Relaxed structures from a DFT study of AlMe2Cl adsorbed on bare tetragonal SrTiO3(001), TiO2-ended

They can include metastable forms and reference structures, such as a clean host or a free molecule. Learned potentials proposed many of the starting structures, and made any amorphous part.

A slab (AlC2ClH6O64Sr16Ti24), relaxed in r2SCAN+rVV10 with the first 40 atoms held:
114
Lattice="11.0046 0 0 0 11.0046 0 0 0 29" pbc="T T F"
O 1.368 1.44 5.019
O 4.113 1.425 5.011
O 6.871 1.44 5.019
O 9.615 1.425 5.011
O 1.376 4.192 5.007
O 4.133 4.176 5
O 6.878 4.192 5.007
O 9.636 4.176 5
O 1.368 6.943 5.019
O 4.113 6.928 5.011
O 6.871 6.943 5.019
O 9.615 6.928 5.011
O 1.376 9.694 5.007
O 4.133 9.679 5
O 6.878 9.694 5.007
O 9.636 9.679 5
Ti 2.747 2.672 5.094
Ti 8.249 2.672 5.094
Ti 5.495 5.42 5.092
Ti 10.997 5.42 5.092
Ti 2.747 8.175 5.094
Ti 8.249 8.175 5.094
Ti 5.495 10.922 5.092
Ti 10.997 10.922 5.092
Sr -0.001 2.709 6.84
Sr 5.502 2.709 6.84
Sr 2.739 5.46 6.839
Sr 8.241 5.46 6.839
Sr -0.001 8.211 6.84
Sr 5.502 8.211 6.84
Sr 2.739 10.963 6.839
Sr 8.241 10.963 6.839
O 5.492 0.015 6.94
O 10.994 0.015 6.94
O 2.755 2.787 6.94
O 8.258 2.787 6.94
O 5.492 5.518 6.94
O 10.994 5.518 6.94
O 2.755 8.29 6.94
O 8.258 8.29 6.94
O 1.469 6.791 8.848
O 1.473 1.304 8.894
O 6.998 1.301 8.852
O 4.232 1.491 8.91
O 9.737 1.517 8.937
Ti 8.248 2.675 8.894
O 6.763 4.047 8.906
O 1.254 4.056 8.914
O 4.019 4.268 8.877
O 9.507 4.273 8.908
Ti 5.48 5.419 8.868
Ti 10.98 5.429 8.883
O 6.978 6.806 8.898
O 4.212 6.996 8.907
O 9.727 7.021 8.902
Ti 2.72 8.185 8.882
Ti 8.261 8.208 8.868
O 6.784 9.549 8.872
O 1.282 9.55 8.863
O 4.045 9.737 8.939
O 9.512 9.757 8.908
Ti 5.495 10.947 8.923
Ti 2.744 2.689 8.952
Ti 10.987 10.949 8.966
O 2.791 2.803 10.841
O 11.002 5.565 10.849
O 2.635 8.235 10.841
Sr 5.531 8.201 10.777
Sr 2.717 10.98 10.803
O 5.617 0.053 10.85
O 8.225 2.76 10.863
Sr 2.716 5.49 10.873
O 5.495 5.508 10.853
Sr 8.224 5.478 10.892
O 8.24 8.291 10.862
Sr 10.967 8.265 10.897
O 0.043 10.941 10.865
Sr 8.237 11.001 10.948
Sr 0.012 2.706 10.973
Sr 5.433 2.682 10.953
O 4.357 9.443 12.47
O 1.398 1.388 12.639
Ti 8.104 2.754 12.704
Ti 10.877 5.524 12.683
Ti 5.491 5.551 12.673
Ti 2.729 8.188 12.688
Ti 8.203 8.267 12.691
O 3.929 1.079 12.769
O 9.612 1.348 12.803
O 6.841 1.46 12.809
Ti 2.713 2.938 12.847
O 4.208 4.045 12.787
O 9.7 4.127 12.766
O 1.431 4.218 12.754
O 6.929 4.191 12.793
O 4.093 6.796 12.788
O 6.852 6.92 12.751
O 9.596 6.86 12.787
O 1.337 7.019 12.814
O 9.765 9.568 12.782
Ti 5.412 10.841 12.758
Ti 10.864 0.056 12.908
O 7.015 9.687 12.866
O 1.873 9.873 13.018
Al 2.448 0.453 13.885
C 2.7 2.358 15.009
C 0.502 0.119 15.059
H 2.022 3.222 15.081
H 10.748 10.326 15.116
H 3.726 2.689 15.193
Cl 4.099 10.51 15.217
H 0.087 1.023 15.507
H 1.275 10.736 15.736
H 2.431 1.747 15.871

A slab (AlC2ClH6O64Sr16Ti24), relaxed in r2SCAN+rVV10 with the first 40 atoms held:
114
Lattice="11.0046 0 0 0 11.0046 0 0 0 29" pbc="T T F"
O 1.368 1.44 5.019
O 4.113 1.425 5.011
O 6.871 1.44 5.019
O 9.615 1.425 5.011
O 1.376 4.192 5.007
O 4.133 4.176 5
O 6.878 4.192 5.007
O 9.636 4.176 5
O 1.368 6.943 5.019
O 4.113 6.928 5.011
O 6.871 6.943 5.019
O 9.615 6.928 5.011
O 1.376 9.694 5.007
O 4.133 9.679 5
O 6.878 9.694 5.007
O 9.636 9.679 5
Ti 2.747 2.672 5.094
Ti 8.249 2.672 5.094
Ti 5.495 5.42 5.092
Ti 10.997 5.42 5.092
Ti 2.747 8.175 5.094
Ti 8.249 8.175 5.094
Ti 5.495 10.922 5.092
Ti 10.997 10.922 5.092
Sr -0.001 2.709 6.84
Sr 5.502 2.709 6.84
Sr 2.739 5.46 6.839
Sr 8.241 5.46 6.839
Sr -0.001 8.211 6.84
Sr 5.502 8.211 6.84
Sr 2.739 10.963 6.839
Sr 8.241 10.963 6.839
O 5.492 0.015 6.94
O 10.994 0.015 6.94
O 2.755 2.787 6.94
O 8.258 2.787 6.94
O 5.492 5.518 6.94
O 10.994 5.518 6.94
O 2.755 8.29 6.94
O 8.258 8.29 6.94
O 1.488 1.302 8.887
O 6.978 1.295 8.86
O 4.237 1.518 8.889
O 9.731 1.516 8.878
Ti 2.749 2.678 8.888
Ti 8.238 2.671 8.94
O 1.263 4.052 8.905
O 6.771 4.057 8.937
O 4.019 4.27 8.894
O 9.519 4.261 8.95
Ti 5.478 5.447 8.879
Ti 10.981 5.426 8.887
O 1.489 6.8 8.868
O 6.979 6.801 8.872
O 4.238 7.017 8.863
O 9.735 7.005 8.869
Ti 2.733 8.188 8.873
Ti 8.263 8.191 8.883
O 1.285 9.544 8.932
O 6.769 9.553 8.92
O 9.51 9.747 8.909
O 4.027 9.769 8.928
Ti 5.486 10.943 8.89
Ti 10.972 10.954 8.974
O 10.962 0.042 10.838
O 2.774 2.781 10.835
O 0.031 5.574 10.844
O 5.473 5.558 10.848
O 2.8 8.195 10.848
O 8.274 8.184 10.843
O 5.53 0.07 10.859
Sr 5.49 2.746 10.939
O 8.224 2.651 10.893
Sr 2.726 5.465 10.885
Sr 8.229 5.521 10.887
Sr 5.501 8.243 10.889
Sr 10.976 8.279 10.91
Sr 2.678 10.998 10.908
Sr 8.268 10.99 10.932
Sr 10.959 2.673 10.951
Ti 5.391 0.016 12.689
O 1.373 1.401 12.679
Ti 2.636 2.741 12.677
O 6.888 4.132 12.731
O 9.678 4.088 12.704
Ti 5.396 5.513 12.684
Ti 0.023 5.61 12.676
Ti 2.765 8.244 12.665
Ti 8.159 8.227 12.692
O 1.417 9.614 12.659
O 6.919 9.577 12.698
O 9.688 9.556 12.744
O 4.138 1.357 12.76
Ti 8.269 2.982 12.814
O 1.407 4.128 12.763
O 4.173 4.132 12.764
O 9.66 6.81 12.815
O 1.403 6.886 12.794
O 4.136 6.879 12.817
O 6.906 6.851 12.788
O 4.148 9.599 12.77
O 9.479 1.183 12.94
O 6.896 1.202 13.047
Ti 0.012 10.851 12.96
Al 8.23 0.796 14.215
H 8.412 3.719 14.944
C 8.296 2.647 15.154
Cl 0.177 10.97 15.241
H 8.455 9.502 15.339
C 7.883 10.414 15.541
H 6.824 10.138 15.585
H 9.16 2.409 15.786
H 7.388 2.576 15.761
H 8.182 10.739 16.541

A slab (AlC2ClH6O64Sr16Ti24), relaxed in r2SCAN+rVV10 with the first 40 atoms held:
114
Lattice="11.0046 0 0 0 11.0046 0 0 0 29" pbc="T T F"
O 1.368 1.44 5.019
O 4.113 1.425 5.011
O 6.871 1.44 5.019
O 9.615 1.425 5.011
O 1.376 4.192 5.007
O 4.133 4.176 5
O 6.878 4.192 5.007
O 9.636 4.176 5
O 1.368 6.943 5.019
O 4.113 6.928 5.011
O 6.871 6.943 5.019
O 9.615 6.928 5.011
O 1.376 9.694 5.007
O 4.133 9.679 5
O 6.878 9.694 5.007
O 9.636 9.679 5
Ti 2.747 2.672 5.094
Ti 8.249 2.672 5.094
Ti 5.495 5.42 5.092
Ti 10.997 5.42 5.092
Ti 2.747 8.175 5.094
Ti 8.249 8.175 5.094
Ti 5.495 10.922 5.092
Ti 10.997 10.922 5.092
Sr -0.001 2.709 6.84
Sr 5.502 2.709 6.84
Sr 2.739 5.46 6.839
Sr 8.241 5.46 6.839
Sr -0.001 8.211 6.84
Sr 5.502 8.211 6.84
Sr 2.739 10.963 6.839
Sr 8.241 10.963 6.839
O 5.492 0.015 6.94
O 10.994 0.015 6.94
O 2.755 2.787 6.94
O 8.258 2.787 6.94
O 5.492 5.518 6.94
O 10.994 5.518 6.94
O 2.755 8.29 6.94
O 8.258 8.29 6.94
O 1.485 1.29 8.833
O 6.989 1.297 8.909
O 4.249 1.492 8.886
O 9.726 1.525 8.908
Ti 8.255 2.678 8.884
O 1.253 4.055 8.938
O 6.763 4.052 8.909
O 4.022 4.269 8.93
O 9.503 4.279 8.892
Ti 5.486 5.444 8.878
Ti 10.979 5.423 8.888
O 1.485 6.79 8.898
O 6.979 6.807 8.867
O 4.226 7.013 8.917
O 9.732 7.025 8.904
Ti 2.721 8.185 8.882
Ti 8.267 8.205 8.877
O 1.287 9.528 8.878
O 6.768 9.557 8.915
O 4.029 9.755 8.909
O 9.5 9.753 8.927
Ti 5.483 10.944 8.882
Ti 2.746 2.685 8.978
Ti 10.997 10.959 8.969
O 0.074 0.019 10.797
Sr 2.694 0.009 10.763
O 2.752 2.667 10.843
O 5.458 0.011 10.881
Sr 5.434 2.719 10.925
O 8.249 2.784 10.856
Sr 2.723 5.429 10.912
Sr 8.229 5.488 10.862
O 5.546 5.558 10.851
O 10.961 5.558 10.856
Sr 5.474 8.247 10.896
O 8.214 8.229 10.867
O 2.725 8.311 10.883
Sr 10.995 8.319 10.948
Sr 8.315 10.987 10.937
Sr 0.076 2.634 11.011
Ti 5.58 0.027 12.706
O 9.624 1.389 12.743
Ti 8.274 2.779 12.67
O 1.364 4.108 12.689
O 4.155 4.119 12.662
Ti 5.514 5.451 12.671
Ti 10.919 5.546 12.673
Ti 2.752 8.15 12.711
Ti 8.175 8.206 12.691
O 9.647 9.6 12.743
O 6.852 1.396 12.76
O 6.881 4.148 12.769
O 9.634 4.124 12.778
O 1.349 6.903 12.779
O 4.12 6.896 12.761
O 6.87 6.89 12.809
O 9.611 6.866 12.795
O 6.867 9.624 12.786
O 4.021 9.71 12.95
O 4.058 1.211 13.002
O 1.55 1.262 13.014
O 1.502 9.749 13.023
Ti 2.689 2.9 13.063
Ti 10.838 10.955 13.142
Al 2.788 10.98 13.736
C 10.619 0.036 15.199
Cl 2.791 3.165 15.293
H 9.545 0.031 15.408
H 0.054 0.962 15.578
H 0.085 10.185 15.688
C 3.009 10.734 15.658
H 2.85 9.687 15.943
H 4.029 10.988 15.966
H 2.344 0.334 16.275

A slab (O64Sr16Ti24), relaxed in r2SCAN+rVV10 with the first 40 atoms held:
104
Lattice="11.0046 0 0 0 11.0046 0 0 0 25" pbc="T T F"
O 1.368 1.44 5.019
O 4.113 1.425 5.011
O 6.871 1.44 5.019
O 9.615 1.425 5.011
O 1.376 4.192 5.007
O 4.133 4.176 5
O 6.878 4.192 5.007
O 9.636 4.176 5
O 1.368 6.943 5.019
O 4.113 6.928 5.011
O 6.871 6.943 5.019
O 9.615 6.928 5.011
O 1.376 9.694 5.007
O 4.133 9.679 5
O 6.878 9.694 5.007
O 9.636 9.679 5
Ti 2.747 2.672 5.094
Ti 8.249 2.672 5.094
Ti 5.495 5.42 5.092
Ti 10.997 5.42 5.092
Ti 2.747 8.175 5.094
Ti 8.249 8.175 5.094
Ti 5.495 10.922 5.092
Ti 10.997 10.922 5.092
Sr -0.001 2.709 6.84
Sr 5.502 2.709 6.84
Sr 2.739 5.46 6.839
Sr 8.241 5.46 6.839
Sr -0.001 8.211 6.84
Sr 5.502 8.211 6.84
Sr 2.739 10.963 6.839
Sr 8.241 10.963 6.839
O 5.492 0.015 6.94
O 10.994 0.015 6.94
O 2.755 2.787 6.94
O 8.258 2.787 6.94
O 5.492 5.518 6.94
O 10.994 5.518 6.94
O 2.755 8.29 6.94
O 8.258 8.29 6.94
O 1.498 1.288 8.883
O 7 1.288 8.882
O 4.25 1.534 8.891
O 9.752 1.534 8.892
Ti 2.747 2.669 8.896
Ti 8.249 2.67 8.895
O 1.252 4.04 8.898
O 6.754 4.04 8.898
O 4.002 4.286 8.909
O 9.504 4.286 8.909
Ti 5.478 5.423 8.895
Ti 10.981 5.423 8.895
O 1.498 6.791 8.882
O 7 6.791 8.882
O 4.249 7.037 8.892
O 9.751 7.037 8.892
Ti 2.747 8.172 8.895
Ti 8.25 8.172 8.895
O 1.251 9.543 8.898
O 6.753 9.543 8.898
O 4.001 9.788 8.909
O 9.503 9.788 8.909
Ti 5.478 10.925 8.896
Ti 10.981 10.925 8.895
O 0.013 0.023 10.852
O 5.516 0.024 10.851
O 2.758 2.755 10.851
O 8.259 2.755 10.851
O 0.014 5.527 10.851
O 5.517 5.526 10.851
O 2.757 8.256 10.851
O 8.26 8.257 10.851
Sr 5.478 2.732 10.952
Sr 10.979 2.732 10.952
Sr 2.719 5.48 10.952
Sr 8.221 5.48 10.952
Sr 5.477 8.235 10.953
Sr 10.979 8.235 10.953
Sr 2.719 10.982 10.953
Sr 8.221 10.982 10.952
Ti 2.672 2.742 12.698
Ti 8.175 2.743 12.698
Ti 5.423 5.496 12.698
Ti 10.926 5.497 12.697
Ti 2.672 8.245 12.699
Ti 8.175 8.245 12.698
Ti 5.424 10.999 12.698
Ti 10.925 10.999 12.698
O 1.421 1.388 12.787
O 4.17 1.368 12.786
O 6.923 1.388 12.787
O 9.672 1.367 12.787
O 1.435 4.133 12.779
O 4.188 4.124 12.773
O 6.937 4.133 12.78
O 9.69 4.124 12.773
O 1.421 6.89 12.788
O 4.17 6.87 12.787
O 6.923 6.89 12.789
O 9.672 6.87 12.787
O 1.435 9.636 12.781
O 4.187 9.627 12.773
O 6.936 9.636 12.78
O 9.69 9.626 12.774

A slab (O64Sr16Ti24), relaxed in r2SCAN+rVV10 with the first 40 atoms held:
104
Lattice="11.0046 0 0 0 11.0046 0 0 0 25" pbc="T T F"
O 1.368 1.44 5.019
O 4.113 1.425 5.011
O 6.871 1.44 5.019
O 9.615 1.425 5.011
O 1.376 4.192 5.007
O 4.133 4.176 5
O 6.878 4.192 5.007
O 9.636 4.176 5
O 1.368 6.943 5.019
O 4.113 6.928 5.011
O 6.871 6.943 5.019
O 9.615 6.928 5.011
O 1.376 9.694 5.007
O 4.133 9.679 5
O 6.878 9.694 5.007
O 9.636 9.679 5
Ti 2.747 2.672 5.094
Ti 8.249 2.672 5.094
Ti 5.495 5.42 5.092
Ti 10.997 5.42 5.092
Ti 2.747 8.175 5.094
Ti 8.249 8.175 5.094
Ti 5.495 10.922 5.092
Ti 10.997 10.922 5.092
Sr -0.001 2.709 6.84
Sr 5.502 2.709 6.84
Sr 2.739 5.46 6.839
Sr 8.241 5.46 6.839
Sr -0.001 8.211 6.84
Sr 5.502 8.211 6.84
Sr 2.739 10.963 6.839
Sr 8.241 10.963 6.839
O 5.492 0.015 6.94
O 10.994 0.015 6.94
O 2.755 2.787 6.94
O 8.258 2.787 6.94
O 5.492 5.518 6.94
O 10.994 5.518 6.94
O 2.755 8.29 6.94
O 8.258 8.29 6.94
O 1.496 1.288 8.884
O 6.999 1.289 8.884
O 4.248 1.535 8.892
O 9.75 1.535 8.892
Ti 2.756 2.664 8.895
Ti 8.258 2.664 8.895
O 1.248 4.04 8.899
O 6.75 4.04 8.899
O 3.999 4.285 8.905
O 9.501 4.286 8.905
Ti 5.485 5.416 8.895
Ti 10.988 5.416 8.895
O 1.496 6.791 8.884
O 6.998 6.791 8.884
O 4.247 7.037 8.892
O 9.749 7.037 8.892
Ti 2.755 8.167 8.895
Ti 8.258 8.167 8.895
O 1.248 9.542 8.899
O 6.75 9.542 8.899
O 3.999 9.788 8.905
O 9.501 9.788 8.905
Ti 5.485 10.918 8.895
Ti 10.988 10.918 8.895
O 5.501 0.034 10.85
O 11.003 0.034 10.85
O 2.745 2.767 10.85
O 8.247 2.768 10.85
O 5.501 5.536 10.85
O 11.003 5.536 10.85
O 2.744 8.27 10.85
O 8.247 8.27 10.85
Sr 5.5 2.71 10.952
Sr 11.003 2.71 10.953
Sr 2.74 5.459 10.95
Sr 8.243 5.459 10.951
Sr 5.501 8.212 10.952
Sr 11.003 8.212 10.952
Sr 2.74 10.961 10.951
Sr 8.243 10.961 10.951
Ti 2.746 2.67 12.697
Ti 8.248 2.67 12.698
Ti 5.497 5.424 12.696
Ti 11 5.424 12.696
Ti 2.746 8.172 12.697
Ti 8.248 8.172 12.698
Ti 5.497 10.926 12.696
Ti 10.999 10.926 12.696
O 1.367 1.439 12.787
O 4.111 1.423 12.785
O 6.869 1.439 12.787
O 9.613 1.423 12.785
O 1.375 4.19 12.778
O 4.133 4.174 12.774
O 6.877 4.19 12.778
O 9.636 4.174 12.774
O 1.367 6.941 12.787
O 4.111 6.925 12.785
O 6.869 6.941 12.787
O 9.613 6.925 12.785
O 1.375 9.692 12.778
O 4.133 9.677 12.774
O 6.877 9.692 12.778
O 9.636 9.677 12.774
